Relaxed structures from a DFT study of a Ga vacancy near the interface of Al2O3 on GaN(0001)

They can include metastable forms and reference structures, such as a clean host or a free molecule. Learned potentials proposed many of the starting structures, and made any amorphous part.

A periodic cell (Al52Ga74H4N75O79, charge +2, net moment 1 μB), relaxed in r2SCAN:
284
Lattice="11.4785 0 0 -0.4415 11.47 0 -0.3313 -0.3754 23.6772" pbc="T T T"
N 0.766 10.123 0.028
N 8.735 2.469 0.131
N 5.568 3.291 0.087
N 2.547 4.059 0.131
N 10.937 4.817 0.123
N 7.812 5.52 0.128
N 6.517 0.192 0.245
N 0.343 1.721 0.202
N 6.918 8.523 0.222
N 3.865 9.4 0.214
N 4.657 6.351 0.26
N 1.665 7.115 0.286
N 10.01 7.85 0.299
N 9.13 10.891 0.298
Ga 5.14 1.51 0.681
Ga 2.166 2.239 0.711
Ga 7.357 3.737 0.702
Ga 2.506 10.679 0.725
Ga 10.475 3.035 0.762
Ga 4.325 4.555 0.79
Ga 1.207 5.287 0.779
Ga 9.555 6.025 0.801
Ga 6.466 6.724 0.812
Ga 0.299 8.402 0.811
Ga 5.639 9.846 0.819
Ga 10.943 11.368 0.787
Ga 8.286 0.741 0.852
Ga 8.65 9.085 0.894
Ga 3.411 7.666 0.983
N 5.185 1.466 2.679
N 2.175 2.297 2.69
N 10.534 2.997 2.719
N 7.448 3.689 2.7
N 1.272 5.336 2.731
N 2.505 10.672 2.693
N 10.934 11.408 2.734
N 8.274 0.672 2.782
N 9.596 6.025 2.759
N 0.316 8.372 2.752
N 8.644 9.041 2.823
N 5.588 9.821 2.758
N 4.528 4.77 2.929
N 6.257 6.565 2.93
Ga 1.697 7.142 3.323
Ga 3.777 9.324 3.285
Ga 6.495 0.171 3.375
Ga 3.438 0.964 3.357
Ga 0.383 1.729 3.36
Ga 8.78 2.446 3.384
Ga 5.739 3.177 3.381
Ga 2.569 4.077 3.408
Ga 10.964 4.773 3.387
Ga 7.889 5.41 3.404
Ga 10.039 7.806 3.398
Ga 6.868 8.559 3.449
Ga 0.769 10.149 3.391
Ga 9.161 10.866 3.397
N 5.078 5.971 3.527
N 4.896 6.153 4.948
N 3.879 9.321 5.243
N 6.536 0.149 5.312
N 3.445 0.92 5.304
N 0.376 1.684 5.31
N 8.78 2.439 5.331
N 5.698 3.173 5.309
N 2.568 3.977 5.326
N 10.98 4.739 5.33
N 7.905 5.47 5.324
N 1.701 7.035 5.269
N 10.085 7.792 5.337
N 0.795 10.101 5.328
N 9.202 10.859 5.337
N 6.976 8.561 5.354
Ga 4.354 4.42 5.888
Ga 6.615 6.762 5.914
Ga 3.433 7.571 5.867
Ga -0.074 -0.091 5.994
Ga 8.31 0.654 5.972
Ga 5.207 1.401 5.968
Ga 2.122 2.178 5.985
Ga 10.543 2.949 5.99
Ga 7.458 3.694 5.985
Ga 1.251 5.258 5.983
Ga 9.662 6.01 5.983
Ga 0.364 8.322 5.973
Ga 8.773 9.079 5.982
Ga 5.639 9.847 5.952
Ga 2.551 10.612 5.958
N 4.347 4.507 7.812
N 6.553 6.783 7.837
N 3.472 7.534 7.804
N -0.053 -0.109 7.941
N 8.313 0.648 7.912
N 5.195 1.431 7.896
N 2.122 2.186 7.93
N 10.545 2.938 7.939
N 7.445 3.716 7.91
N 1.242 5.249 7.936
N 9.633 6.005 7.915
N 0.378 8.295 7.916
N 8.786 9.07 7.917
N 5.646 9.861 7.883
N 2.557 10.604 7.897
Ga 5.66 3.216 8.5
Ga 2.597 3.967 8.53
Ga 4.796 6.279 8.476
Ga 6.995 8.597 8.5
Ga 3.884 9.339 8.519
Ga 6.534 0.182 8.56
Ga 3.442 0.909 8.586
Ga 0.372 1.654 8.64
Ga 8.768 2.426 8.556
Ga 10.929 4.732 8.588
Ga 7.867 5.508 8.556
Ga 1.708 7.039 8.554
Ga 10.094 7.773 8.588
Ga 0.812 10.068 8.61
Ga 9.216 10.863 8.585
N 5.647 3.245 10.415
N 4.799 6.309 10.385
N 7.005 8.647 10.424
N 6.507 0.232 10.495
N 3.416 0.91 10.531
N 8.759 2.436 10.483
N 2.622 3.967 10.484
N 10.896 4.732 10.55
N 7.831 5.524 10.507
N 1.722 7.02 10.528
N 10.091 7.742 10.53
N 3.867 9.355 10.451
N 9.236 10.874 10.522
N 0.366 1.625 10.625
N 0.819 10.008 10.567
Ga 7.41 3.707 11.047
Ga 1.246 5.208 11
Ga 4.395 4.546 11.064
Ga 6.528 6.857 11.069
Ga 3.508 7.573 11.079
Ga 8.79 9.097 11.088
Ga 5.647 9.905 11.05
Ga 8.297 0.651 11.186
Ga 5.167 1.507 11.16
Ga 2.144 2.203 11.207
Ga 10.494 2.917 11.15
Ga 0.36 8.227 11.247
Ga 2.555 10.597 11.208
Ga 9.553 6.012 11.274
Ga -0.492 11.261 11.303
H 8.322 0.591 12.717
O 1.115 5.041 12.828
O 6.593 7.387 12.824
O 4.814 1.927 12.926
O 7.33 3.368 12.867
O 4.789 4.778 12.898
O 3.892 7.497 12.875
O 9.086 8.962 12.915
O 5.336 9.99 12.859
O 1.842 2.467 13.039
O 10.402 3.009 13.079
O 9.042 6.131 13.122
O 0.24 7.859 13.147
O -0.236 10.717 13.096
O 2.565 10.836 13.086
Al 5.612 3.304 13.732
Al 8.149 7.676 13.661
Al 0.511 3.607 13.789
Al 5.301 8.382 13.801
Al 8.735 2.904 13.888
Al 4.038 6.059 13.912
Al 0.851 6.39 13.935
Al 4.179 10.9 13.926
Al 10.577 9.211 14.07
Al 1.14 11.141 14.318
Al 2.831 2.408 14.531
O 8.658 1.334 14.754
O -0.281 5.242 14.822
O 2.439 6.203 14.756
O 6.969 8.626 14.845
Al 9.349 5.737 14.901
O 5.538 0.474 15.008
O 4.112 3.607 14.973
O 4.258 9.426 14.963
O 5.088 6.858 15.056
O 9.652 7.623 15.096
O 0.424 0.782 15.204
O 3.044 0.752 15.216
O 6.652 2.984 15.218
O 8.983 4.022 15.186
O 0.709 9.618 15.233
O 9.443 10.252 15.218
Al 10.147 0.51 15.384
O 1.351 3.156 15.361
Al 7.026 1.181 15.589
O 7.541 5.954 15.645
Al 7.957 9.649 15.938
Al 6.503 7.326 16.122
Al 7.461 4.234 16.273
Al 4.5 0.851 16.49
Al 2.428 6.516 16.499
Al 0.617 2.003 16.645
Al -0.146 5.094 16.63
O 7.252 11.1 16.566
Al 4.322 3.981 16.7
Al 4.074 9.18 16.654
O 10.32 1.482 16.848
O 0.743 6.552 16.869
O 2.598 8.235 16.857
Al 0.965 9.082 16.89
O 9.739 5.832 16.984
Al 9.613 7.616 17.009
O 7.967 8.281 17.082
O 6.141 1.452 17.205
O 3.804 2.385 17.265
O 5.902 4.55 17.331
O 3.205 5.221 17.414
O 5.328 8.073 17.35
O 10.751 8.907 17.446
O 0.013 3.599 17.533
O 3.97 10.771 17.467
O 8.479 3.84 17.785
Al 9.522 2.468 18.042
Al 7.126 0.368 18.08
O 1.512 1.432 18.148
O 1.539 9.869 18.479
Al 9.04 5.374 18.713
O 8.468 1.193 18.773
Al 3.238 2.327 18.931
O 9.672 7.225 19.031
Al 5.861 4.662 19.135
Al 5.053 7.696 19.059
Al 10.241 9.319 19.117
Al 1.506 -0.011 19.213
O 5.887 10.81 19.274
O -0.658 11.04 19.305
Al 0.291 3.482 19.4
O 2.119 3.698 19.388
Al 2.908 5.343 19.374
O 4.627 6.029 19.418
O 8.655 10.13 19.411
Al 4.071 10.669 19.363
O 10.534 2.216 19.518
O 10.667 4.958 19.526
O 1.642 6.657 19.462
O 3.73 8.827 19.45
O 3.386 0.632 19.626
Al 9.835 0.516 19.698
O 4.789 3.311 19.669
O 7.484 5.207 19.723
Al 1.922 8.462 19.654
Al -0.221 6.686 19.84
Al 7.079 9.696 19.901
O 6.463 8.101 19.97
O 0.088 8.53 20.091
O 1.56 -0.258 21.142
O 3.007 5.18 21.334
O 9.282 0.645 21.433
O 6.684 2.131 21.415
O 0.522 3.621 21.355
O 3.956 10.639 21.351
Al 5.193 2.997 21.514
O 2.008 8.658 21.485
O 3.406 2.327 21.594
O 8.915 3.887 21.622
O 5.744 4.815 21.637
Al 7.546 5.141 21.643
O 10.774 6.351 21.587
Al 3.153 0.488 21.663
O 7.202 9.749 21.685
O 7.985 6.915 21.762
O 4.797 7.664 21.794
O 9.997 9.274 21.76
Al 0.444 9.61 21.751
Al 8.317 2.153 21.917
Al 2.224 3.674 21.882
Al 10.582 4.546 21.892
Al 6.594 8.059 21.909
Al 4.413 5.943 22.043
Al 3.627 9.022 22.021
Al 9.597 7.541 22.144
Al 8.734 10.484 22.149
H 6.213 -0.214 22.9
H 0.009 1.327 22.857
H 1.42 6.8 22.946
N 3.078 0.552 23.656

A periodic cell (Al52Ga74H4N75O79, charge +3), relaxed in r2SCAN:
284
Lattice="11.4785 0 0 -0.4415 11.47 0 -0.3313 -0.3754 23.6772" pbc="T T T"
N 0.776 10.08 0.04
N 8.707 2.458 0.106
N 2.484 3.995 0.052
N 10.904 4.79 0.108
N 7.791 5.518 0.133
N 4.712 6.229 0.118
N 6.521 0.166 0.222
N 0.306 1.68 0.175
N 1.628 7.048 0.243
N 6.931 8.516 0.207
N 3.89 9.369 0.163
N 10.02 7.825 0.308
N 9.131 10.877 0.284
Ga 3.453 7.559 0.364
Ga 5.142 1.486 0.654
Ga 2.129 2.19 0.675
Ga 10.444 3.004 0.738
Ga 7.318 3.729 0.669
Ga 2.516 10.635 0.699
Ga 8.285 0.732 0.828
Ga 4.27 4.426 0.757
Ga 1.181 5.201 0.759
Ga 9.532 5.999 0.805
Ga 6.45 6.732 0.808
Ga 0.302 8.371 0.818
Ga 5.665 9.834 0.793
Ga 10.942 11.337 0.779
Ga 8.665 9.079 0.873
N 4.266 4.403 2.647
N 5.185 1.422 2.657
N 2.071 2.189 2.655
N 10.482 2.957 2.702
N 7.378 3.728 2.685
N 1.192 5.234 2.714
N 5.668 9.873 2.743
N 2.527 10.61 2.685
N 10.952 11.357 2.73
N 8.3 0.693 2.764
N 9.559 6.02 2.771
N 0.35 8.334 2.762
N 8.709 9.086 2.805
N 6.317 6.781 2.961
Ga 3.421 0.996 3.321
Ga 0.337 1.69 3.349
Ga 5.596 3.251 3.286
Ga 2.582 3.977 3.312
Ga 6.539 0.249 3.363
Ga 8.715 2.484 3.369
Ga 10.88 4.705 3.384
Ga 7.814 5.449 3.418
Ga 10.006 7.798 3.406
Ga 0.786 10.123 3.415
Ga 9.187 10.896 3.399
Ga 1.339 6.918 3.484
Ga 6.976 8.661 3.464
Ga 3.957 9.687 3.458
N 5.065 6.774 3.601
N 5.01 6.611 4.884
N 6.545 0.184 5.308
N 3.439 0.944 5.285
N 0.355 1.694 5.307
N 8.758 2.468 5.322
N 5.68 3.222 5.27
N 2.548 3.985 5.289
N 10.977 4.744 5.331
N 7.915 5.493 5.34
N 1.695 7.031 5.318
N 10.098 7.807 5.343
N 3.893 9.395 5.312
N 0.804 10.11 5.345
N 9.212 10.892 5.34
N 7.028 8.636 5.369
Ga 3.448 7.606 5.87
Ga -0.073 -0.071 6.01
Ga 8.319 0.687 5.98
Ga 5.21 1.423 5.953
Ga 2.095 2.179 5.978
Ga 10.522 2.957 5.996
Ga 7.439 3.722 5.98
Ga 4.283 4.262 5.961
Ga 1.244 5.226 6.019
Ga 9.671 6.016 5.997
Ga 6.7 6.827 5.955
Ga 0.358 8.35 6.02
Ga 8.812 9.122 6.01
Ga 5.688 9.894 6.006
Ga 2.536 10.664 6.005
N 4.34 4.522 7.83
N 3.472 7.561 7.801
N 8.318 0.667 7.918
N 5.196 1.454 7.887
N 2.122 2.202 7.926
N 10.544 2.952 7.943
N 7.442 3.736 7.908
N 9.639 6.023 7.926
N 6.569 6.815 7.859
N 0.384 8.311 7.942
N 8.803 9.091 7.936
N 5.658 9.885 7.916
N 2.558 10.629 7.925
N -0.047 -0.094 7.952
N 1.242 5.259 7.954
Ga 5.675 3.228 8.521
Ga 4.803 6.31 8.475
Ga 7.013 8.623 8.532
Ga 3.889 9.359 8.538
Ga 6.539 0.213 8.579
Ga 3.447 0.936 8.604
Ga 8.767 2.446 8.566
Ga 2.584 3.975 8.564
Ga 10.924 4.743 8.607
Ga 7.874 5.522 8.573
Ga 1.715 7.053 8.572
Ga 10.098 7.785 8.615
Ga 0.813 10.088 8.639
Ga 9.222 10.886 8.607
Ga 0.372 1.67 8.653
N 5.652 3.259 10.425
N 4.804 6.322 10.381
N 7.013 8.663 10.445
N 6.507 0.25 10.508
N 3.42 0.927 10.542
N 8.761 2.451 10.49
N 2.625 3.978 10.502
N 7.836 5.536 10.517
N 1.727 7.031 10.538
N 10.097 7.754 10.549
N 3.872 9.366 10.463
N 9.24 10.89 10.537
N 0.371 1.639 10.633
N 10.9 4.744 10.562
N 0.823 10.021 10.584
Ga 1.248 5.222 11.017
Ga 7.415 3.721 11.065
Ga 4.401 4.562 11.076
Ga 6.532 6.867 11.079
Ga 3.514 7.583 11.094
Ga 8.798 9.112 11.109
Ga 5.654 9.919 11.064
Ga 8.3 0.669 11.2
Ga 5.169 1.523 11.181
Ga 2.148 2.214 11.229
Ga 10.496 2.928 11.163
Ga 2.56 10.611 11.219
Ga 9.557 6.022 11.292
Ga 0.367 8.239 11.267
Ga -0.489 11.275 11.32
H 8.323 0.604 12.729
O 1.121 5.046 12.84
O 6.6 7.387 12.832
O 4.809 1.95 12.937
O 7.332 3.373 12.879
O 4.798 4.788 12.902
O 3.897 7.492 12.885
O 9.091 8.966 12.93
O 5.346 9.986 12.869
O 1.844 2.475 13.055
O 10.404 3.013 13.085
O 9.043 6.131 13.131
O -0.23 10.719 13.103
O 2.573 10.842 13.092
O 0.246 7.862 13.16
Al 5.614 3.318 13.746
Al 8.155 7.677 13.673
Al 0.511 3.612 13.802
Al 5.309 8.373 13.81
Al 8.738 2.903 13.896
Al 4.038 6.053 13.928
Al 0.854 6.393 13.95
Al 4.184 10.887 13.932
Al 10.585 9.215 14.081
Al 1.146 11.153 14.325
Al 2.833 2.422 14.55
O 8.653 1.331 14.755
O -0.283 5.239 14.823
O 2.441 6.202 14.771
Al 9.347 5.732 14.909
O 6.972 8.619 14.857
O 5.532 0.472 15.007
O 4.112 3.634 14.985
O 4.258 9.414 14.964
O 5.093 6.856 15.067
O 9.654 7.619 15.102
O 0.419 0.792 15.191
O 3.036 0.759 15.224
O 6.646 2.984 15.232
O 8.986 4.016 15.195
O 0.721 9.628 15.239
O 9.449 10.247 15.227
Al 10.145 0.506 15.381
O 1.349 3.166 15.375
Al 7.021 1.176 15.592
O 7.543 5.946 15.656
Al 7.961 9.646 15.945
Al 6.509 7.318 16.133
Al 7.464 4.227 16.287
Al 4.494 0.843 16.49
Al 2.431 6.5 16.516
Al 0.613 1.99 16.645
Al -0.147 5.071 16.628
O 7.247 11.095 16.561
Al 4.341 3.975 16.719
Al 4.077 9.159 16.65
O 10.319 1.459 16.851
O 0.751 6.512 16.891
O 2.6 8.22 16.873
Al 0.979 9.09 16.893
O 9.742 5.827 16.985
Al 9.621 7.611 17.008
O 7.972 8.278 17.092
O 6.133 1.44 17.209
O 3.8 2.38 17.259
O 5.912 4.545 17.364
O 3.233 5.226 17.445
O 5.322 8.051 17.366
O 10.77 8.893 17.444
O -0.005 3.579 17.535
O 3.97 10.75 17.459
O 8.485 3.824 17.785
Al 9.523 2.449 18.039
Al 7.126 0.36 18.078
O 1.509 1.413 18.137
O 1.558 9.851 18.487
Al 9.05 5.364 18.697
O 8.473 1.171 18.77
Al 3.245 2.311 18.931
O 9.69 7.228 19.034
Al 5.063 7.675 19.072
Al 10.253 9.294 19.115
Al 1.514 -0.025 19.204
Al 5.88 4.619 19.177
Al 4.081 10.67 19.341
O 5.894 10.781 19.256
O -0.645 11.017 19.301
Al 0.282 3.461 19.393
O 2.11 3.675 19.381
Al 2.899 5.316 19.366
O 8.672 10.11 19.418
O 10.533 2.195 19.513
O 10.663 4.948 19.527
O 4.634 6.013 19.505
O 1.649 6.644 19.466
O 3.747 8.815 19.509
O 3.375 0.606 19.604
Al 9.847 0.494 19.686
O 4.779 3.272 19.664
O 7.511 5.218 19.704
Al 1.924 8.444 19.653
Al -0.211 6.67 19.833
Al 7.091 9.678 19.887
O 6.481 8.079 19.971
O 0.103 8.517 20.103
O 1.566 -0.291 21.143
O 6.703 2.036 21.331
O 0.501 3.594 21.324
O 3 5.143 21.31
O 3.987 10.665 21.334
O 9.309 0.625 21.427
Al 5.219 2.904 21.529
O 5.813 4.729 21.546
O 2.029 8.634 21.497
O 3.39 2.282 21.564
O 8.91 3.86 21.606
Al 7.581 5.127 21.607
O 10.799 6.333 21.593
Al 3.146 0.469 21.654
Al 0.451 9.584 21.745
O 7.211 9.736 21.673
Al 2.206 3.628 21.832
O 8.008 6.898 21.762
O 4.82 7.634 21.786
O 10.012 9.252 21.773
Al 8.313 2.117 21.884
Al 10.574 4.518 21.869
Al 4.492 5.864 21.859
Al 6.622 8.047 21.903
Al 3.677 9.033 21.906
Al 9.618 7.521 22.147
Al 8.745 10.469 22.131
H -0.049 1.285 22.83
H 6.226 -0.225 22.876
H 1.183 6.675 22.898
N 3.073 0.508 23.649
N 5.242 2.853 23.632

A periodic cell (Al52Ga74H4N75O79, charge +3), relaxed in r2SCAN:
284
Lattice="11.4785 0 0 -0.4415 11.47 0 -0.3313 -0.3754 23.6772" pbc="T T T"
N 2.483 3.973 0.009
N 0.795 10.064 0.046
N 8.722 2.451 0.14
N 10.921 4.782 0.112
N 7.809 5.499 0.123
N 0.323 1.664 0.186
N 4.723 6.223 0.152
N 6.945 8.502 0.214
N 3.909 9.315 0.236
N 6.536 0.154 0.253
N 1.732 7.054 0.323
N 10.047 7.822 0.315
N 9.14 10.871 0.297
N 5.59 3.21 0.438
Ga 4.268 4.428 0.437
Ga 5.14 1.407 0.738
Ga 2.148 2.157 0.654
Ga 1.199 5.233 0.74
Ga 2.54 10.589 0.748
Ga 10.472 2.998 0.753
Ga 7.388 3.74 0.752
Ga 9.548 6.008 0.806
Ga 6.476 6.714 0.829
Ga 0.351 8.338 0.842
Ga 5.676 9.815 0.839
Ga 10.958 11.305 0.788
Ga 8.299 0.717 0.866
Ga 3.545 7.523 0.896
Ga 8.679 9.063 0.901
N 2.134 2.163 2.646
N 5.179 1.367 2.725
N 10.536 2.973 2.714
N 7.456 3.738 2.74
N 1.224 5.259 2.705
N 2.566 10.566 2.72
N 10.965 11.332 2.736
N 8.308 0.696 2.796
N 9.531 6.032 2.766
N 0.427 8.278 2.782
N 8.712 9.053 2.826
N 5.676 9.874 2.772
N 6.211 6.795 2.907
N 3.727 7.424 2.915
Ga 6.558 0.147 3.422
Ga 3.43 0.881 3.386
Ga 0.327 1.64 3.365
Ga 8.798 2.464 3.413
Ga 5.863 2.992 3.373
Ga 10.868 4.769 3.391
Ga 7.757 5.514 3.426
N 4.806 6.419 3.442
Ga 1.754 6.992 3.429
Ga 10.082 7.796 3.409
Ga 3.941 9.366 3.422
Ga 0.816 10.077 3.419
Ga 9.184 10.859 3.415
Ga 2.207 3.856 3.456
Ga 6.932 8.596 3.459
N 4.796 6.4 5.002
N 5.65 3.248 5.242
N 6.54 0.213 5.347
N 3.426 0.947 5.317
N 0.365 1.707 5.309
N 8.76 2.485 5.346
N 2.543 4 5.291
N 10.953 4.766 5.329
N 7.851 5.545 5.336
N 1.69 7.05 5.342
N 10.082 7.821 5.345
N 3.893 9.406 5.343
N 0.798 10.113 5.35
N 6.99 8.643 5.373
N 9.203 10.899 5.35
Ga 4.339 4.563 5.801
Ga 6.56 6.855 5.923
Ga 3.446 7.623 5.914
Ga -0.073 -0.077 6.013
Ga 8.315 0.694 6.002
Ga 5.184 1.454 5.972
Ga 2.113 2.188 6.011
Ga 10.53 2.977 6.003
Ga 7.435 3.761 5.974
Ga 1.217 5.295 6.018
Ga 9.626 6.048 5.989
Ga 0.357 8.337 6.005
Ga 8.778 9.116 6.004
Ga 5.656 9.909 6.013
Ga 2.544 10.642 6.008
N 4.331 4.562 7.752
N 6.537 6.837 7.849
N 3.451 7.586 7.847
N 8.308 0.685 7.933
N 5.183 1.478 7.892
N 2.111 2.222 7.936
N 10.534 2.97 7.941
N 7.423 3.755 7.894
N 1.227 5.277 7.949
N 9.618 6.037 7.918
N 0.364 8.326 7.941
N 8.783 9.107 7.935
N 5.646 9.911 7.931
N 2.542 10.643 7.934
N -0.061 -0.079 7.952
Ga 5.635 3.269 8.484
Ga 2.597 4.008 8.518
Ga 4.78 6.324 8.477
Ga 6.992 8.638 8.526
Ga 3.876 9.378 8.547
Ga 6.525 0.234 8.585
Ga 3.435 0.945 8.599
Ga 0.356 1.683 8.646
Ga 8.751 2.468 8.557
Ga 10.912 4.763 8.597
Ga 7.846 5.551 8.553
Ga 1.698 7.076 8.574
Ga 10.082 7.804 8.604
Ga 0.798 10.098 8.635
Ga 9.21 10.896 8.608
N 5.633 3.276 10.404
N 4.79 6.338 10.385
N 6.999 8.68 10.447
N 6.492 0.276 10.52
N 3.407 0.935 10.535
N 8.75 2.473 10.48
N 2.62 3.997 10.469
N 7.82 5.553 10.503
N 1.713 7.046 10.543
N 10.081 7.77 10.541
N 3.861 9.385 10.473
N 9.226 10.905 10.543
N 0.352 1.649 10.62
N 10.89 4.76 10.552
N 0.805 10.034 10.584
Ga 7.397 3.739 11.041
Ga 1.241 5.233 10.999
Ga 10.487 2.944 11.148
Ga 4.388 4.579 11.06
Ga 6.517 6.883 11.07
Ga 3.501 7.601 11.089
Ga 8.784 9.126 11.107
Ga 5.641 9.939 11.062
Ga 8.289 0.691 11.194
Ga 5.143 1.547 11.174
Ga 2.132 2.231 11.179
Ga 2.543 10.619 11.211
Ga 9.546 6.037 11.268
Ga 0.351 8.249 11.259
Ga -0.5 11.287 11.323
H 8.329 0.646 12.726
O 1.12 5.046 12.827
O 6.59 7.392 12.831
O 4.743 1.994 12.94
O 7.325 3.371 12.859
O 4.815 4.812 12.882
O 3.894 7.513 12.884
O 9.083 8.976 12.931
O 5.338 10.005 12.87
O 1.84 2.464 13.003
O 10.413 3.017 13.077
O 9.048 6.145 13.115
O -0.241 10.728 13.116
O 2.558 10.822 13.084
O 0.238 7.863 13.151
Al 5.618 3.341 13.724
Al 8.146 7.681 13.661
Al 0.538 3.598 13.775
Al 5.305 8.395 13.8
Al 8.744 2.907 13.873
Al 4.051 6.068 13.908
Al 0.863 6.398 13.931
Al 4.163 10.895 13.931
Al 10.58 9.212 14.081
Al 1.144 11.121 14.334
Al 2.894 2.39 14.446
O 8.667 1.345 14.758
O -0.263 5.257 14.835
O 2.452 6.197 14.751
O 6.97 8.633 14.847
O 4.119 3.644 14.946
Al 9.372 5.745 14.876
O 5.553 0.483 14.977
O 4.264 9.43 14.969
O 5.088 6.861 15.07
O 9.662 7.63 15.097
O 3.074 0.731 15.175
O 0.445 0.764 15.237
O 6.653 2.994 15.209
O 8.986 4.037 15.164
O 0.712 9.588 15.241
O 9.45 10.265 15.237
O 1.398 3.133 15.317
Al 10.163 0.524 15.387
Al 7.031 1.191 15.572
O 7.569 5.979 15.632
Al 7.958 9.659 15.931
Al 6.511 7.333 16.117
Al 7.471 4.255 16.232
Al 4.509 0.84 16.453
Al 2.461 6.526 16.483
Al 0.639 2.038 16.615
Al -0.111 5.157 16.638
O 7.239 11.102 16.553
Al 4.316 3.978 16.669
Al 4.096 9.181 16.655
O 10.326 1.567 16.818
O 0.756 6.657 16.82
O 2.645 8.225 16.871
Al 0.96 8.979 16.883
O 9.762 5.849 17.008
Al 9.605 7.631 16.987
O 7.967 8.293 17.084
O 6.132 1.457 17.191
O 3.781 2.373 17.193
O 5.895 4.598 17.265
O 3.179 5.199 17.426
O 5.348 8.075 17.358
O 0.156 3.669 17.525
O 10.742 8.901 17.461
O 3.98 10.774 17.462
O 8.463 3.852 17.767
Al 9.443 2.441 18.032
Al 7.093 0.346 18.059
O 1.522 1.41 18.14
O 1.542 9.825 18.48
Al 9.041 5.39 18.704
O 8.439 1.161 18.768
Al 3.132 2.246 18.807
Al 5.882 4.694 19.047
O 9.668 7.233 19.072
Al 5.07 7.697 19.059
Al 10.239 9.29 19.134
Al 1.504 -0.061 19.207
Al 2.905 5.319 19.343
O 5.882 10.792 19.271
O -0.657 11.028 19.315
Al 0.26 3.479 19.374
O 4.636 6.024 19.431
O 1.631 6.626 19.449
O 8.662 10.126 19.428
Al 4.07 10.645 19.353
O 10.508 2.212 19.462
O 4.807 3.309 19.501
O 2.13 3.636 19.464
O 10.646 4.95 19.529
O 3.738 8.808 19.456
O 3.388 0.616 19.619
Al 9.828 0.499 19.689
O 7.478 5.215 19.703
Al 1.931 8.435 19.659
Al -0.228 6.675 19.859
Al 7.083 9.69 19.904
O 6.483 8.088 19.973
O 0.102 8.513 20.114
O 1.584 -0.291 21.148
Al 5.205 2.934 21.2
O 0.476 3.574 21.316
O 3.016 5.15 21.29
O 9.281 0.639 21.431
O 6.643 2.044 21.44
O 3.973 10.604 21.351
O 2.033 8.616 21.497
O 3.504 2.306 21.593
O 8.885 3.846 21.607
O 5.752 4.69 21.586
Al 7.544 5.113 21.633
O 10.784 6.319 21.604
Al 3.187 0.447 21.663
Al 2.208 3.616 21.714
O 7.208 9.742 21.687
O 7.997 6.884 21.77
O 4.828 7.626 21.787
O 10.008 9.253 21.775
Al 0.467 9.571 21.763
Al 8.29 2.118 21.928
Al 10.557 4.512 21.876
Al 4.463 5.893 21.924
Al 6.621 8.049 21.916
Al 3.653 8.983 22.03
Al 8.744 10.47 22.145
Al 9.613 7.518 22.159
H -0.039 1.267 22.841
H 6.227 -0.234 22.907
H 1.469 6.755 22.982
N 3.095 0.484 23.661
